Relaxed surfaces of Ba5Ag6C32 (P2/m)

Miller indices refer to the conventional cell with roughly a = 8.6 Å, b = 4.9 Å, c = 15.9 Å, beta = 100.3°. A slab's termination, or an adsorbate's site, needn't be the most stable one. Unless it was free, the lattice is the bulk crystal's, which may come from another functional.

A (001) slab (12 Ag, 10 Ba and 64 C atoms), relaxed in r2SCAN+rVV10:
86
Lattice="4.9391 0 0 0 17.0912 0 0 0 31.3828" pbc="T T F"
Ba 0 0.04 8.021
C 1.235 5.056 10.35
C 3.704 5.056 10.35
C 0 5.769 10.343
C 2.47 7.188 10.332
C 1.235 7.901 10.331
C 3.704 7.901 10.331
C 1.235 9.32 10.336
C 3.704 9.32 10.336
C 2.47 10.034 10.345
C 2.47 1.5 10.433
C 0 2.925 10.389
C 2.47 2.927 10.441
C 1.236 3.636 10.377
C 3.703 3.636 10.377
C 2.47 5.769 10.369
C 0 7.188 10.36
C 0 10.034 10.37
C 0 11.452 10.361
C 2.47 11.452 10.392
C 1.235 12.165 10.374
C 3.704 12.165 10.374
C 1.236 13.585 10.403
C 3.703 13.585 10.403
C 0 14.296 10.416
C 2.47 15.721 10.442
C 1.236 0.788 10.501
C 3.703 0.788 10.501
C 0 1.502 10.527
C 2.47 14.294 10.463
C 0 15.72 10.544
C 1.236 16.433 10.507
C 3.703 16.433 10.507
Ba 2.47 0.034 13.148
Ba 0 4.269 13.095
Ba 2.47 8.585 13.099
Ba 0 12.891 13.124
Ag 2.47 5.72 15.017
Ag 0 10.003 15.037
Ag 0 1.447 15.092
Ag 2.47 14.267 15.088
Ag 0 7.143 15.643
Ag 2.47 2.871 15.691
Ag 2.47 11.417 15.691
Ag 0 15.69 15.74
Ag 0 4.295 16.291
Ag 2.47 8.566 16.295
Ag 0 12.83 16.346
Ag 2.47 0.022 16.366
Ba 2.47 5.708 18.235
Ba 0 1.473 18.287
Ba 0 9.942 18.259
Ba 2.47 14.248 18.284
C 0 7.113 20.839
C 2.47 2.815 20.942
C 0 4.24 20.856
C 2.47 4.242 20.949
C 1.236 4.953 20.882
C 3.703 4.953 20.882
C 1.236 6.4 20.876
C 3.703 6.4 20.876
C 2.47 7.112 20.941
C 2.47 8.539 20.92
C 1.235 0.686 21.033
C 3.704 0.686 21.033
C 1.236 2.106 21.006
C 3.703 2.106 21.006
C 0 2.817 20.994
C 0 8.537 20.967
C 1.236 9.248 20.98
C 3.703 9.248 20.98
C 1.235 10.668 21.009
C 3.704 10.668 21.009
C 0 11.381 21.022
C 2.47 11.381 20.991
C 0 12.799 21.013
C 2.47 12.799 21.038
C 1.235 13.513 21.047
C 3.704 13.513 21.047
C 0 15.645 21.022
C 0 17.064 21.04
C 2.47 17.064 21.014
C 1.235 14.932 21.052
C 3.704 14.932 21.052
C 2.47 15.645 21.051
Ba 0 5.702 23.362

A (001) slab (6 Ag, 5 Ba and 32 C atoms), relaxed in r2SCAN+rVV10 with the first 8 atoms held:
43
Lattice="4.9391 0 0 0 8.5456 0 0 0 28.9204" pbc="T T F"
Ba 2.47 0.032 13.139
Ba 0 4.298 13.085
Ag 2.47 5.717 15.044
Ag 0 1.459 15.088
Ag 2.47 2.871 15.691
Ag 0 7.144 15.691
Ag 2.47 0.024 16.339
Ag 0 4.283 16.295
Ba 0 0.021 7.985
C 2.47 1.463 10.42
C 0 2.885 10.387
C 2.47 2.886 10.44
C 1.237 3.595 10.385
C 3.702 3.595 10.385
C 1.237 5.012 10.385
C 3.702 5.012 10.385
C 0 5.722 10.388
C 2.47 5.721 10.439
C 2.47 7.144 10.42
C 1.236 0.752 10.481
C 3.703 0.752 10.481
C 0 1.465 10.51
C 0 7.142 10.511
C 1.236 7.855 10.483
C 3.703 7.855 10.483
Ba 2.47 5.709 18.244
Ba 0 1.442 18.263
C 0 0.008 21.018
C 2.47 0.008 20.988
C 1.235 0.721 21.02
C 3.704 0.721 21.02
C 1.235 2.144 21.02
C 3.704 2.144 21.02
C 0 2.857 21.02
C 2.47 2.857 20.988
C 0 4.281 20.986
C 2.47 4.281 21.014
C 1.235 4.994 21.014
C 3.704 4.994 21.014
C 1.235 6.417 21.013
C 3.704 6.417 21.013
C 0 7.13 20.983
C 2.47 7.13 21.014

A (21-1) slab (24 Ag, 20 Ba and 128 C atoms), relaxed in r2SCAN+rVV10 with the first 63 atoms held:
172
Lattice="13.0616 0 0 -5.5697 15.6224 0 0 0 28.5007" pbc="T T F"
C 1.405 2.707 11.941
C 7.929 2.819 11.925
C 0.009 2.78 12.208
C 6.532 2.776 12.199
Ba -2.791 10.679 12.185
C 2.342 13.304 12.272
C -4.182 13.415 12.271
Ag 10.281 7.478 12.424
C 0.945 13.384 12.537
C 7.484 13.381 12.547
C 3.732 2.777 12.739
C 10.272 2.899 12.74
Ag 7.475 8.764 12.865
C 2.334 2.782 13.012
C 8.871 2.893 13.012
Ba 7.48 5.572 13.098
C 4.685 13.333 13.09
C -1.855 13.458 13.071
C -3.253 13.49 13.343
Ag 4.674 8.156 13.447
C 3.284 13.378 13.358
C 6.063 2.933 13.535
C -0.461 2.822 13.55
C 11.202 2.854 13.822
C 4.663 2.979 13.803
Ba 1.868 10.74 13.795
C 0.477 13.419 13.882
C 7.014 13.529 13.881
Ag 1.873 7.548 14.028
C -0.924 13.413 14.153
C 5.615 13.535 14.154
C 1.863 2.931 14.346
C 8.403 2.928 14.356
Ag -0.933 8.834 14.469
C 0.468 2.897 14.622
C 7.005 3.008 14.621
Ba -0.923 5.633 14.709
C -3.723 13.532 14.685
C 2.816 13.536 14.694
C 1.419 13.493 14.968
C 7.943 13.605 14.952
Ba 5.591 0.46 15.058
C 4.194 3.049 15.149
Ag 9.337 8.271 15.058
C 10.731 2.937 15.164
C 2.797 3.006 15.423
C 9.335 3.009 15.432
Ba 6.535 10.909 15.408
C -1.393 13.534 15.495
C 5.144 13.644 15.495
Ag 6.545 7.707 15.647
C -2.79 13.614 15.76
C 3.749 13.611 15.77
C -0.003 3.007 15.962
C 6.536 3.129 15.964
Ag 3.739 8.993 16.088
C 11.66 3.012 16.235
C 5.136 3.123 16.235
Ba 3.744 5.802 16.321
C 0.95 13.563 16.314
C 7.472 13.687 16.295
C -0.451 13.608 16.581
C 6.073 13.72 16.566
Ba 4.861 4.433 6.96
Ba -0.501 4.512 7.795
C 2.772 2.917 7.904
Ba 0.273 0.064 8.018
C 9.285 2.473 7.966
C 8.016 2.613 8.21
C 1.427 2.726 8.154
C 3.807 12.471 8.377
C -2.881 12.937 8.407
Ag 6.449 7.206 8.498
Ba 0.703 10.437 8.452
C 2.464 12.393 8.645
C -4.126 13.003 8.587
C 11.68 2.166 8.725
C 5.124 2.616 8.703
Ba 6.02 10.721 8.662
Ba 2.927 15.38 8.787
Ag 3.7 7.51 8.857
C 10.309 2.389 8.98
C 3.742 2.657 8.971
C -0.415 12.839 9.023
C 6.063 13.426 9.009
C -1.77 12.996 9.295
C 4.7 13.152 9.32
C 0.952 2.503 9.516
C 7.449 2.624 9.511
Ag 0.994 7.284 9.479
C -0.477 2.397 9.802
C 6.037 2.607 9.77
Ag -1.76 7.755 9.89
C 1.907 12.914 9.87
C -4.696 13.264 9.874
C 0.478 13.031 10.109
C 6.967 13.394 10.112
C 3.264 2.592 10.328
C 9.805 2.622 10.324
Ag 8.461 7.952 10.333
C 1.866 2.591 10.602
C 8.401 2.701 10.58
C -2.312 13.265 10.642
C 4.223 13.196 10.682
C 2.822 13.128 10.946
C -3.715 13.346 10.917
Ag 5.621 7.872 10.952
C -0.927 2.643 11.143
C 5.594 2.68 11.123
Ag 2.83 8.666 11.285
C 4.2 2.653 11.398
C 10.739 2.722 11.403
Ba 2.913 5.449 11.474
C 0.017 13.259 11.452
C 6.539 13.364 11.481
C -1.379 13.35 11.72
C 5.153 13.309 11.752
Ag 0.067 8.208 11.942
Ag 0.827 8.175 16.532
C 2.325 3.083 16.772
C 8.868 3.171 16.764
C 0.927 3.122 17.043
C 7.476 3.217 17.034
Ba -1.912 10.948 17.046
C 3.282 13.63 17.113
C -3.26 13.778 17.103
Ag -1.939 7.735 17.234
C 1.889 13.613 17.39
C -4.659 13.784 17.377
C 4.672 3.132 17.585
C 11.192 3.258 17.552
Ag 8.355 8.592 17.555
C 9.798 3.36 17.813
C 3.262 3.15 17.852
C 5.611 13.676 17.905
C -0.912 13.804 17.922
Ag 5.471 8.496 18.184
C 4.217 13.589 18.176
C -2.322 13.902 18.177
C 0.465 3.261 18.398
C 7.034 3.418 18.374
C 5.63 3.289 18.639
C -0.952 3.419 18.626
Ag 2.67 8.314 18.563
C 7.934 13.921 18.73
C 1.451 13.567 18.754
C 6.527 13.695 18.99
C 0.046 13.792 18.993
C 9.305 3.772 19.101
Ag -0.061 8.982 19.056
C 2.74 3.272 19.199
C 7.93 3.755 19.395
C 1.368 3.353 19.494
C 3.739 13.316 19.503
C -2.847 14.125 19.509
Ag -2.834 9.018 19.62
C 11.597 3.973 19.833
C 2.351 13.298 19.797
C -4.226 14.173 19.799
C 5.004 3.29 19.883
C 10.315 4.337 19.997
Ba 0.239 5.872 20.01
Ag 7.394 9.261 19.971
C 3.783 3.105 20.197
C -0.595 14.065 20.199
C 6.049 13.28 20.27
Ba 8.252 6.105 20.395
C 4.758 12.903 20.465
C -1.799 14.37 20.483
Ba 2.934 10.917 20.698
Ba 1.855 1.045 20.877
Ba 8.134 12.068 21.26

A (110) slab (18 Ag, 15 Ba and 96 C atoms), relaxed in r2SCAN+rVV10 with the first 50 atoms held:
129
Lattice="9.8702 0 0 -2.4274 15.6459 0 0 0 28.1071" pbc="T T F"
C 3.707 2.132 11.677
C 1.248 2.186 11.685
C 8.652 2.242 11.689
C 6.17 2.272 11.685
Ag 1.25 7.439 12.159
Ag 6.185 7.439 12.159
Ba 4.971 15.262 12.159
C 3.718 12.637 12.629
C 6.2 12.607 12.633
C -1.207 12.747 12.641
C 1.252 12.693 12.633
C 1.243 2.006 13.096
C 3.702 2.058 13.097
C 6.168 2.118 13.104
C 8.65 2.139 13.112
C 2.486 12.634 13.344
C 4.965 12.569 13.346
C 0.022 12.682 13.349
C 7.431 12.669 13.353
Ag 3.714 6.667 13.52
Ag 8.662 6.71 13.531
C 2.473 1.941 13.804
C 0.011 1.954 13.81
C 4.937 1.992 13.808
C 7.415 2.05 13.821
Ba -1.222 9.908 13.811
Ba 3.708 9.854 13.803
Ba 1.25 4.588 14.766
Ba 6.191 4.641 14.774
C 2.484 12.445 14.756
C 0.017 12.541 14.767
C 4.962 12.504 14.769
C 7.426 12.555 14.773
Ag 1.237 7.786 15.046
Ag 6.184 7.829 15.057
C 0.006 1.814 15.228
C 2.467 1.827 15.224
C 4.934 1.926 15.231
C 7.412 1.862 15.233
C 1.249 12.356 15.465
C 3.73 12.378 15.473
C 6.197 12.438 15.48
C -1.215 12.49 15.481
C 1.235 1.749 15.936
C 8.647 1.803 15.944
C 3.699 1.888 15.944
C 6.18 1.859 15.948
Ag 3.713 7.056 16.418
Ag 8.649 7.056 16.418
Ba 2.5 14.879 16.418
Ba 2.13 11.177 6.798
Ba 6.707 11.253 7.412
Ba 0.142 0.229 7.679
Ag -1.053 8.548 8.292
C 3.734 12.8 8.343
Ba -0.197 4.967 8.409
Ba 4.845 5.444 8.429
C 1.232 12.9 8.369
C -1.246 13.274 8.363
C 6.154 13.522 8.427
Ag 3.915 8.902 8.48
C 8.636 2.598 8.827
C 1.233 2.712 8.854
C 3.69 3.15 9
C 6.188 3.171 9.001
C 2.482 12.851 9.07
C 0.004 13.056 9.059
C 4.94 13.098 9.069
C 7.419 13.322 9.13
Ag 1.395 8.14 9.452
C 0.008 2.446 9.558
C 2.473 2.681 9.575
C 7.41 2.672 9.562
C 4.939 2.853 9.645
Ag 6.352 8.369 9.573
C 4.95 12.838 10.498
C 2.484 12.858 10.512
C 0.018 12.959 10.51
C 7.424 12.998 10.537
Ag -1.168 7.618 10.88
Ag 3.746 7.745 10.938
C 0.011 2.274 10.991
C 2.479 2.276 10.975
C 4.938 2.324 10.991
C 7.409 2.38 10.984
C 3.716 12.733 11.204
C 1.25 12.85 11.215
C 6.195 12.782 11.21
C -1.205 12.889 11.223
C -1.212 12.107 16.864
C 1.25 12.067 16.866
C 3.731 12.061 16.868
C 6.193 12.097 16.864
C 1.225 1.923 17.364
C 3.693 2.002 17.362
C 6.17 2.012 17.372
C 8.637 1.963 17.36
C 2.489 11.848 17.531
C 0.021 11.861 17.54
C 4.965 11.854 17.544
C 7.427 11.861 17.518
Ag 1.311 6.402 17.638
Ag 6.209 6.802 17.832
C 2.46 2.112 18.043
C 7.407 2.157 18.047
C -0.009 2.093 18.057
C 4.926 2.187 18.051
Ag 3.893 5.361 18.633
C 0.026 11.22 18.844
C 2.491 11.227 18.835
C 4.964 11.215 18.848
C 7.427 11.238 18.82
Ag 8.807 6.454 19.081
C -0.018 2.515 19.448
C 2.451 2.635 19.389
C 7.4 2.661 19.399
C 4.917 2.803 19.36
C 1.259 10.806 19.432
C 3.728 10.828 19.438
C 6.201 10.85 19.444
C -1.21 10.881 19.442
Ba 2.583 8.532 19.849
C 3.661 3.244 19.925
C 6.155 3.04 19.988
C 1.231 2.706 20.088
C 8.638 2.895 20.091
Ba 7.525 9.092 20.873
Ba 1.733 4.811 21.148
Ba 7.222 4.7 21.497

A (10-2) slab (12 Ag, 10 Ba and 64 C atoms), relaxed in r2SCAN+rVV10 with the first 41 atoms held:
86
Lattice="4.9391 0 0 0 21.1413 0 0 0 30.1727" pbc="T T F"
Ba 0 6.726 12.273
C 2.47 17.348 12.35
C 0 17.378 12.377
C 2.47 2.826 12.571
C 0 2.892 12.628
Ag 2.47 9.13 12.551
C 1.236 16.909 12.908
C 3.703 16.909 12.908
C 1.236 2.392 13.136
C 3.703 2.392 13.136
C 1.236 15.95 13.955
C 3.703 15.95 13.955
C 1.236 1.421 14.199
C 3.703 1.421 14.199
C 2.47 15.433 14.44
Ag 0 9.083 14.454
C 0 15.461 14.468
C 2.47 0.895 14.68
C 0 0.959 14.741
Ba 2.47 11.483 14.719
Ag 2.47 7.683 15.086
C 0 14.407 15.432
Ba 2.47 3.883 15.454
C 2.47 14.471 15.493
Ag 0 6.284 15.719
C 0 21.046 15.704
C 2.47 21.074 15.732
C 1.236 13.945 15.974
C 3.703 13.945 15.974
C 1.236 20.558 16.217
C 3.703 20.558 16.217
C 1.236 12.974 17.037
C 3.703 12.974 17.037
C 1.236 19.599 17.265
C 3.703 19.599 17.265
C 0 12.475 17.545
Ag 2.47 6.237 17.622
C 2.47 12.54 17.602
C 0 19.129 17.796
C 2.47 19.16 17.822
Ba 0 8.64 17.9
Ba 2.47 10.017 8.182
C 1.237 7.681 8.432
C 3.703 7.681 8.432
C 0 7.047 8.746
C 2.47 7.038 8.768
C 0 5.794 9.49
C 2.47 5.816 9.544
Ag 0 11.753 9.775
C 1.235 5.241 9.946
C 3.704 5.241 9.946
Ba 0 0.313 10.94
C 1.235 4.218 10.947
C 3.704 4.218 10.947
C 1.238 19.141 11.115
C 3.701 19.141 11.115
Ag 2.47 11.757 11.288
C 0 3.753 11.482
C 2.47 3.778 11.499
C 0 18.522 11.484
C 2.47 18.524 11.473
Ba 0 14.325 11.703
Ag 0 10.649 12.238
Ag 0 4.794 18.052
Ba 0 0.934 18.602
C 0 11.615 18.691
C 2.47 11.591 18.675
C 0 17.982 18.684
C 2.47 17.98 18.694
Ag 2.47 3.701 18.832
C 1.238 17.36 19.048
C 3.701 17.36 19.048
C 1.235 11.152 19.227
C 3.704 11.152 19.227
Ba 0 15.047 19.249
C 1.235 10.135 20.232
C 3.704 10.135 20.232
Ag 0 3.424 20.495
C 2.47 9.564 20.641
C 0 9.586 20.692
Ag 2.47 2.048 20.937
C 0 8.342 21.448
C 2.47 8.35 21.428
C 1.236 7.711 21.77
C 3.704 7.711 21.77
Ba 2.47 5.379 22.023

A (10-2) slab (18 Ag, 15 Ba and 96 C atoms), relaxed in r2SCAN+rVV10 with the first 42 atoms held:
129
Lattice="4.9391 0 0 0 21.1413 0 0 0 36.4715" pbc="T T F"
C 0 14.407 15.432
Ba 2.47 3.883 15.454
C 2.47 14.471 15.493
Ag 0 6.284 15.719
C 0 21.046 15.704
C 2.47 21.074 15.732
C 1.236 13.945 15.974
C 3.703 13.945 15.974
C 1.236 20.558 16.217
C 3.703 20.558 16.217
C 1.236 12.974 17.037
C 3.703 12.974 17.037
C 1.236 19.599 17.265
C 3.703 19.599 17.265
C 0 12.475 17.545
Ag 2.47 6.237 17.622
C 2.47 12.54 17.602
C 0 19.129 17.796
C 2.47 19.16 17.822
Ba 0 8.64 17.9
Ag 0 4.796 18.236
Ba 0 15.366 18.236
Ba 0 0.951 18.571
C 2.47 11.572 18.649
C 0 11.603 18.676
Ag 2.47 3.354 18.849
C 2.47 18.192 18.87
C 0 18.258 18.926
C 1.236 11.134 19.207
C 3.703 11.134 19.207
C 1.236 17.758 19.434
C 3.703 17.758 19.434
C 1.236 10.175 20.254
C 3.703 10.175 20.254
C 1.236 16.787 20.498
C 3.703 16.787 20.498
C 2.47 9.658 20.739
Ag 0 3.307 20.752
C 0 9.686 20.767
Ba 2.47 5.708 21.018
C 0 16.325 21.04
C 2.47 16.262 20.978
Ba 2.47 10.094 8.548
C 1.235 7.742 8.63
C 3.704 7.742 8.63
C 0 7.071 8.859
C 2.47 7.071 8.897
C 0 5.751 9.486
C 2.47 5.783 9.563
C 1.235 5.187 9.932
C 3.705 5.187 9.932
Ag 0 11.968 9.979
Ba 0 0.535 10.661
C 1.235 4.143 10.907
C 3.704 4.143 10.907
C 0 3.674 11.439
C 2.47 3.674 11.436
Ag 2.47 11.939 11.504
C 1.237 19.533 11.52
C 3.702 19.533 11.52
Ba 0 14.505 11.902
C 0 18.932 11.923
C 2.47 18.943 11.911
Ba 0 7.038 11.998
Ag 0 10.69 12.373
C 2.47 2.718 12.497
C 0 2.776 12.548
Ag 2.47 9.225 12.631
C 0 17.756 12.77
C 2.47 17.757 12.752
C 1.236 2.272 13.053
C 3.703 2.272 13.053
C 1.238 17.2 13.2
C 3.701 17.2 13.2
C 1.236 1.332 14.126
C 3.703 1.332 14.126
C 1.238 16.089 14.102
C 3.701 16.089 14.102
C 2.47 15.514 14.514
Ag 0 8.976 14.56
C 0 15.553 14.569
C 0 0.887 14.679
C 2.47 0.859 14.652
Ba 2.47 11.427 14.856
Ag 2.47 7.596 15.044
Ag 2.47 1.987 21.419
Ba 2.47 19.352 21.582
C 0 8.704 21.792
C 2.47 8.731 21.817
Ag 0 0.627 21.944
C 0 15.164 21.881
C 2.47 15.189 21.924
C 1.236 8.26 22.345
C 3.703 8.26 22.345
C 1.238 14.603 22.319
C 3.701 14.603 22.319
C 1.238 13.456 23.175
C 3.701 13.456 23.175
C 1.236 7.324 23.42
C 3.703 7.324 23.42
C 0 12.89 23.591
C 2.47 12.888 23.61
Ag 2.47 0.386 23.833
C 0 6.825 23.929
C 2.47 6.881 23.978
Ag 0 20.086 24.196
C 0 11.708 24.432
C 2.47 11.697 24.442
Ba 0 2.598 24.469
Ba 0 15.92 24.724
C 1.237 11.11 24.839
C 3.702 11.11 24.839
Ag 2.47 18.846 24.843
C 0 5.934 25.043
C 2.47 5.933 25.046
C 1.235 5.467 25.578
C 3.704 5.467 25.578
Ba 0 9.032 25.843
Ag 0 18.506 26.492
C 1.235 4.422 26.552
C 3.704 4.422 26.552
C 2.47 3.823 26.916
Ag 2.47 17.166 26.945
C 0 3.855 26.994
C 0 2.526 27.601
C 2.47 2.525 27.562
C 1.234 1.849 27.816
C 3.705 1.849 27.816
Ba 2.47 20.634 27.811

A (21-2) slab (24 Ag, 20 Ba and 128 C atoms), relaxed in r2SCAN+rVV10 with the first 64 atoms held:
172
Lattice="13.0616 0 0 3.7566 16.1766 0 0 0 28.119" pbc="T T F"
Ag 7.475 9.435 11.878
C 13.538 14.2 11.947
C 7.014 14.308 11.924
C 7.929 3.422 12.142
C 1.405 3.316 12.179
C 12.138 14.248 12.214
C 5.615 14.368 12.191
C 6.532 3.435 12.419
C 13.071 3.441 12.427
Ba 14.93 11.557 12.396
Ba 9.326 0.867 12.569
Ag 4.674 8.956 12.569
Ba 7.48 6.354 12.743
C 9.338 14.471 12.711
C 15.877 14.477 12.719
C 3.732 3.543 12.948
C 10.272 3.663 12.925
C 14.48 14.489 12.996
C 7.943 14.595 12.959
C 2.334 3.603 13.214
C 8.871 3.712 13.192
Ag 14.935 8.476 13.26
Ag 12.129 9.824 13.436
C 11.669 14.634 13.505
C 5.144 14.742 13.483
C 12.601 3.749 13.734
C 6.063 3.856 13.696
C 10.271 14.765 13.749
C 3.749 14.764 13.759
C 4.663 3.953 13.95
Ba 6.535 12.044 13.942
C 11.202 3.835 13.993
Ag 9.337 9.389 14.126
Ba 12.138 6.734 14.309
C 14.011 14.826 14.301
C 7.472 14.944 14.258
C 1.863 4.015 14.492
C 8.403 4.013 14.502
C 6.073 15.03 14.517
C 12.61 14.923 14.555
C 7.005 4.145 14.746
C 13.53 4.037 14.769
Ag 6.545 8.955 14.815
Ag 3.739 10.303 14.991
C 16.34 15.175 15.037
C 9.803 15.067 15.06
C 10.731 4.184 15.292
C 4.194 4.29 15.255
C 8.402 15.115 15.327
C 14.942 15.235 15.304
C 2.797 4.302 15.532
C 9.335 4.308 15.54
Ba 11.194 12.425 15.509
Ba 5.591 1.735 15.682
Ag 14 9.823 15.682
C 5.603 15.338 15.824
C 12.142 15.344 15.832
Ba 3.744 7.222 15.855
C 6.536 4.531 16.037
C 13.058 4.411 16.06
C 10.745 15.356 16.109
C 4.208 15.463 16.072
C 11.66 4.471 16.327
C 5.136 4.579 16.304
Ba 12.178 4.233 7.653
Ba 6.288 5.046 7.72
C 9.4 3.017 8.228
C 2.702 2.707 8.275
C 14.87 12.835 8.293
Ag 3.544 7.37 8.362
C 1.427 2.536 8.495
C 8.086 3.144 8.45
Ba 5.407 10.571 8.52
C 13.654 12.872 8.544
Ba 10.454 10.218 8.623
C 8.362 12.073 8.609
C 7.092 12.493 8.676
Ag 13.856 7.351 8.833
Ba 3.991 16.161 8.751
C 5.14 2.994 8.91
C 4.271 13.05 8.868
C 11.639 2.191 9.131
C 10.746 12.755 9.065
C 15.963 13.204 9.121
C 3.773 2.874 9.215
C 10.294 2.631 9.291
C 9.372 12.831 9.343
Ag 11.203 7.022 9.649
C 7.485 3.068 9.733
C 6.574 13.313 9.711
C 13.031 13.354 9.702
Ag 8.403 7.618 9.797
C 0.911 2.659 9.853
C 5.154 13.499 9.888
C 6.05 3.057 9.994
C 11.632 13.358 9.965
C 12.565 2.597 10.145
Ag 5.625 7.704 10.237
C 15.416 13.766 10.371
Ag 2.744 8.971 10.477
C 8.879 13.573 10.479
C 3.272 2.956 10.584
C 9.808 3.043 10.586
C 14.003 13.821 10.64
C 7.488 13.747 10.705
C 8.405 3.203 10.817
C 1.87 2.949 10.877
Ba 2.731 5.886 11.193
Ag 13.057 8.477 11.209
C 11.194 13.913 11.2
C 4.687 14.016 11.156
C 5.6 3.222 11.347
C 12.132 3.099 11.415
C 9.806 14.018 11.45
C 3.289 14.118 11.407
C 4.207 3.212 11.634
C 10.744 3.262 11.64
Ag 10.235 8.485 11.758
Ag 11.203 9.36 16.389
Ag 8.446 10.301 16.489
C 7.929 15.52 16.61
C 14.467 15.568 16.617
C 2.323 4.657 16.845
C 8.867 4.759 16.802
C 6.541 15.684 16.836
C 13.073 15.559 16.904
Ag 5.624 10.298 17.026
C 13.987 4.761 17.095
C 7.48 4.863 17.052
Ba 15.95 12.93 17.182
C 10.27 15.595 17.432
C 3.743 15.833 17.373
C 11.186 5.03 17.546
C 4.672 4.951 17.613
C 8.865 15.753 17.661
C 15.402 15.822 17.668
C 9.795 5.203 17.773
Ag 2.853 9.887 17.835
C 3.258 5.004 17.882
Ag 13.07 11.085 17.968
C 2.35 0.011 18.104
C 7.042 5.414 18.289
C 12.622 15.721 18.257
C 13.52 5.276 18.365
C 4.698 16.113 18.402
C 12.1 5.464 18.541
Ag 10.298 11.164 18.463
C 11.186 15.744 18.516
C 5.644 5.413 18.554
Ag 7.528 11.786 18.586
C 9.301 5.945 18.908
C 4.627 0 18.951
C 14.907 15.848 19.041
C 3.276 0.428 19.112
C 2.711 5.561 19.135
C 7.928 6.019 19.188
C 13.537 15.729 19.342
C 1.341 5.721 19.385
Ag 4.912 11.36 19.405
Ba 1.589 2.595 19.509
C 11.581 6.286 19.575
C 10.311 6.709 19.636
Ba 13.263 8.202 19.633
Ba 8.211 8.565 19.589
C 5.021 5.888 19.715
C 0.432 0.011 19.767
C 10.591 15.668 19.807
C 3.805 5.922 19.964
C 9.269 15.806 20.026
C 15.978 15.962 19.997
Ba 12.261 13.736 20.5
Ba 6.55 14.582 20.628

A (110) slab (18 Ag, 15 Ba and 96 C atoms), relaxed in r2SCAN+rVV10 with the first 43 atoms held:
129
Lattice="9.8702 0 0 -2.4274 15.6459 0 0 0 27.6419" pbc="T T F"
Ba 3.721 4.971 12.169
Ba 8.662 5.025 12.177
C 4.955 12.829 12.159
C 0.027 12.938 12.176
C 2.489 12.925 12.17
C 7.433 12.887 12.172
Ag 3.708 8.169 12.449
Ag -1.215 8.212 12.46
C 0.013 2.245 12.636
C 2.477 2.197 12.631
C 4.939 2.21 12.627
C 7.405 2.31 12.634
C 3.72 12.74 12.868
C -1.202 12.821 12.883
C 6.202 12.761 12.876
C 1.257 12.873 12.884
C 3.707 2.132 13.339
C 1.248 2.186 13.347
C 6.17 2.272 13.347
C 8.652 2.242 13.351
Ag 1.25 7.439 13.821
Ag 6.185 7.439 13.821
Ba 4.971 15.262 13.821
C 3.718 12.637 14.291
C 6.2 12.607 14.295
C -1.207 12.747 14.303
C 1.252 12.693 14.295
C 1.243 2.006 14.758
C 3.702 2.058 14.759
C 6.168 2.118 14.766
C 8.65 2.139 14.774
C 2.486 12.634 15.006
C 4.965 12.569 15.008
C 0.022 12.682 15.011
C 7.431 12.669 15.015
Ag 3.714 6.667 15.182
Ag 8.662 6.71 15.193
C 2.473 1.941 15.466
C 0.011 1.954 15.472
C 4.937 1.992 15.47
C 7.415 2.05 15.483
Ba -1.222 9.908 15.473
Ba 3.708 9.854 15.465
Ba 8.64 0.939 6.862
Ba 1.172 5.298 7.502
Ba 6.263 5.269 7.484
C -0.003 14.365 8.163
C 2.521 14.375 8.168
C 4.977 14.578 8.234
C 7.417 14.565 8.23
C 0.013 3.125 8.428
C 7.406 3.102 8.421
C 2.476 3.332 8.523
C 4.94 3.315 8.513
Ag 6.196 8.331 8.541
Ag 1.246 8.374 8.559
C 1.26 14.079 8.723
C -1.226 14.115 8.803
C 3.746 14.133 8.809
C 6.195 14.183 8.864
C 6.171 2.936 9.129
C 8.644 2.922 9.11
C 1.247 2.953 9.138
C 3.709 3.033 9.156
Ag 3.72 7.801 9.689
Ag 8.656 7.758 9.703
C -1.214 13.487 10.113
C 1.259 13.529 10.096
C 3.733 13.499 10.113
C 6.195 13.492 10.132
C 3.708 2.501 10.51
C 8.646 2.538 10.513
C 1.245 2.559 10.531
C 6.172 2.564 10.524
C 4.96 13.233 10.783
C 7.432 13.232 10.784
C 0.026 13.28 10.776
C 2.491 13.283 10.774
Ag 1.264 7.086 11.035
Ag 6.177 7.052 11.03
Ba 1.253 10.333 11.146
Ba 6.191 10.28 11.118
C 0.012 2.409 11.214
C 2.476 2.371 11.212
C 4.941 2.374 11.207
C 7.409 2.423 11.209
C 0.024 12.507 16.43
C 2.488 12.47 16.428
C 4.961 12.456 16.432
C 7.429 12.505 16.435
Ba 1.247 4.546 16.496
Ba 6.179 4.599 16.524
Ag 1.236 7.793 16.607
Ag 6.193 7.826 16.612
C 0.009 1.596 16.868
C 2.474 1.599 16.866
C 4.938 1.647 16.858
C 7.41 1.646 16.859
C 1.255 12.32 17.111
C 3.724 12.341 17.129
C 6.198 12.315 17.117
C -1.208 12.378 17.132
C 1.241 1.35 17.546
C 3.713 1.392 17.529
C 6.175 1.387 17.51
C 8.637 1.38 17.529
Ag 3.714 7.121 17.939
Ag 8.65 7.078 17.953
C -1.209 11.846 18.486
C 1.253 11.926 18.504
C 6.199 11.943 18.513
C 3.726 11.957 18.532
C 6.175 0.696 18.778
C 8.624 0.746 18.833
C 3.725 0.764 18.839
C 1.239 0.8 18.919
Ag 1.254 6.505 19.083
Ag 6.174 6.548 19.101
C 0.024 11.546 19.119
C 7.43 11.564 19.129
C 2.487 11.754 19.214
C 4.964 11.777 19.221
C 4.953 0.314 19.412
C 7.393 0.301 19.408
C -0.022 0.504 19.474
C 2.503 0.514 19.478
Ba 1.328 9.581 20.14
Ba 6.107 9.61 20.158
Ba 3.73 13.939 20.78
